Relaxed crystal structures

LiBaCuGeSe4 (I-4), relaxed in r2SCAN+rVV10:
{"group": "I-4", "cell": {"a": 6.863, "c": 8.449}, "sites": [["Ba", "2a", 0, 0, 0], ["Ge", "2b", 0, 0, 0.5], ["Cu", "2c", 0, 0.5, 0.25], ["Li", "2d", 0, 0.5, 0.75], ["Se", "8g", 0.1855, 0.2089, 0.3364]]}

LiSrCuGeSe4 (I-4), relaxed in r2SCAN+rVV10:
{"group": "I-4", "cell": {"a": 6.781, "c": 8.167}, "sites": [["Sr", "2a", 0, 0, 0], ["Ge", "2b", 0, 0, 0.5], ["Cu", "2c", 0, 0.5, 0.25], ["Li", "2d", 0, 0.5, 0.75], ["Se", "8g", 0.1923, 0.2103, 0.3343]]}

LiSrCuSnSe4 (I-4), relaxed in r2SCAN+rVV10:
{"group": "I-4", "cell": {"a": 6.91, "c": 8.334}, "sites": [["Sr", "2a", 0, 0, 0], ["Sn", "2b", 0, 0, 0.5], ["Cu", "2c", 0, 0.5, 0.25], ["Li", "2d", 0, 0.5, 0.75], ["Se", "8g", 0.203, 0.2203, 0.3251]]}

BaCuCdAlSe4 (I-4), relaxed in r2SCAN+rVV10:
{"group": "I-4", "cell": {"a": 6.935, "c": 8.414}, "sites": [["Ba", "2a", 0, 0, 0], ["Al", "2b", 0, 0, 0.5], ["Cu", "2c", 0, 0.5, 0.25], ["Cd", "2d", 0, 0.5, 0.75], ["Se", "8g", 0.1876, 0.2111, 0.34]]}

BaCuMgAlSe4 (I-4), relaxed in r2SCAN+rVV10:
{"group": "I-4", "cell": {"a": 6.857, "c": 8.484}, "sites": [["Ba", "2a", 0, 0, 0], ["Al", "2b", 0, 0, 0.5], ["Cu", "2c", 0, 0.5, 0.25], ["Mg", "2d", 0, 0.5, 0.75], ["Se", "8g", 0.1943, 0.2056, 0.3378]]}

BaAgCuSiSe4 (I-4), relaxed in r2SCAN+rVV10:
{"group": "I-4", "cell": {"a": 6.851, "c": 8.37}, "sites": [["Ba", "2a", 0, 0, 0], ["Si", "2b", 0, 0, 0.5], ["Cu", "2c", 0, 0.5, 0.25], ["Ag", "2d", 0, 0.5, 0.75], ["Se", "8g", 0.1767, 0.2071, 0.3442]]}

BaAgCuTiSe4 (I-4), relaxed in r2SCAN:
{"group": "I-4", "cell": {"a": 6.93, "c": 8.687}, "sites": [["Ba", "2a", 0, 0, 0], ["Ti", "2b", 0, 0, 0.5], ["Cu", "2c", 0, 0.5, 0.25], ["Ag", "2d", 0, 0.5, 0.75], ["Se", "8g", 0.183, 0.2114, 0.3372]]}

SrAgCuSiSe4 (I-4), relaxed in r2SCAN+rVV10:
{"group": "I-4", "cell": {"a": 6.816, "c": 8.068}, "sites": [["Sr", "2a", 0, 0, 0], ["Si", "2b", 0, 0, 0.5], ["Cu", "2c", 0, 0.5, 0.25], ["Ag", "2d", 0, 0.5, 0.75], ["Se", "8g", 0.1804, 0.2092, 0.3419]]}

CuMg2InSe4 (I-4), relaxed in r2SCAN+rVV10:
{"group": "I-4", "cell": {"a": 5.853, "c": 11.738}, "sites": [["Mg", "2a", 0, 0, 0], ["Cu", "2b", 0, 0, 0.5], ["Mg", "2c", 0, 0.5, 0.25], ["In", "2d", 0, 0.5, 0.75], ["Se", "8g", 0.2426, 0.2375, 0.6186]]}

CuMgZnInSe4 (I-4), relaxed in r2SCAN+rVV10:
{"group": "I-4", "cell": {"a": 5.797, "c": 11.522}, "sites": [["In", "2a", 0, 0, 0], ["Cu", "2b", 0, 0, 0.5], ["Mg", "2c", 0, 0.5, 0.25], ["Zn", "2d", 0, 0.5, 0.75], ["Se", "8g", 0.2282, 0.2444, 0.6252]]}

CuMgCdInSe4 (I-4), relaxed in r2SCAN+rVV10:
{"group": "I-4", "cell": {"a": 5.909, "c": 11.763}, "sites": [["Mg", "2a", 0, 0, 0], ["Cu", "2b", 0, 0, 0.5], ["Cd", "2c", 0, 0.5, 0.25], ["In", "2d", 0, 0.5, 0.75], ["Se", "8g", 0.236, 0.2429, 0.6156]]}

CuMgHgAlSe4 (I-4), relaxed in r2SCAN+rVV10:
{"group": "I-4", "cell": {"a": 5.815, "c": 11.451}, "sites": [["Mg", "2a", 0, 0, 0], ["Cu", "2b", 0, 0, 0.5], ["Hg", "2c", 0, 0.5, 0.25], ["Al", "2d", 0, 0.5, 0.75], ["Se", "8g", 0.2184, 0.26, 0.6211]]}

BaAgCuGeSe4 (I-4), relaxed in r2SCAN+rVV10:
{"group": "I-4", "cell": {"a": 6.911, "c": 8.424}, "sites": [["Ba", "2a", 0, 0, 0], ["Ge", "2b", 0, 0, 0.5], ["Cu", "2c", 0, 0.5, 0.25], ["Ag", "2d", 0, 0.5, 0.75], ["Se", "8g", 0.181, 0.2122, 0.338]]}

LiCuMgSnSe4 (I-4), relaxed in r2SCAN+rVV10:
{"group": "I-4", "cell": {"a": 5.818, "c": 11.519}, "sites": [["Li", "2a", 0, 0, 0], ["Cu", "2b", 0, 0, 0.5], ["Mg", "2c", 0, 0.5, 0.25], ["Sn", "2d", 0, 0.5, 0.75], ["Se", "8g", 0.2415, 0.2449, 0.6165]]}

LiCaCuGeSe4 (I-4), relaxed in r2SCAN:
{"group": "I-4", "cell": {"a": 6.57, "c": 8.664}, "sites": [["Ca", "2a", 0, 0, 0], ["Ge", "2b", 0, 0, 0.5], ["Cu", "2c", 0, 0.5, 0.25], ["Li", "2d", 0, 0.5, 0.75], ["Se", "8g", 0.2021, 0.2175, 0.3462]]}

CuMgCdInSe4 (Pc), relaxed in r2SCAN+rVV10:
{"group": "Pn", "cell": {"a": 8.346, "b": 7.208, "c": 6.834, "beta": 90.02}, "sites": [["Cu", "2a", 0.25, 0.3339, 0], ["Mg", "2a", 0.751, 0.336, -0.0028], ["In", "2a", 0.0004, 0.8316, -0.0015], ["Cd", "2a", 0.4992, 0.8374, -0.0006], ["Se", "2a", 0.2522, 0.3356, 0.3527], ["Se", "2a", 0.7476, 0.3524, 0.3736], ["Se", "2a", 0.9898, 0.8144, 0.379], ["Se", "2a", 0.5109, 0.8243, 0.387]]}
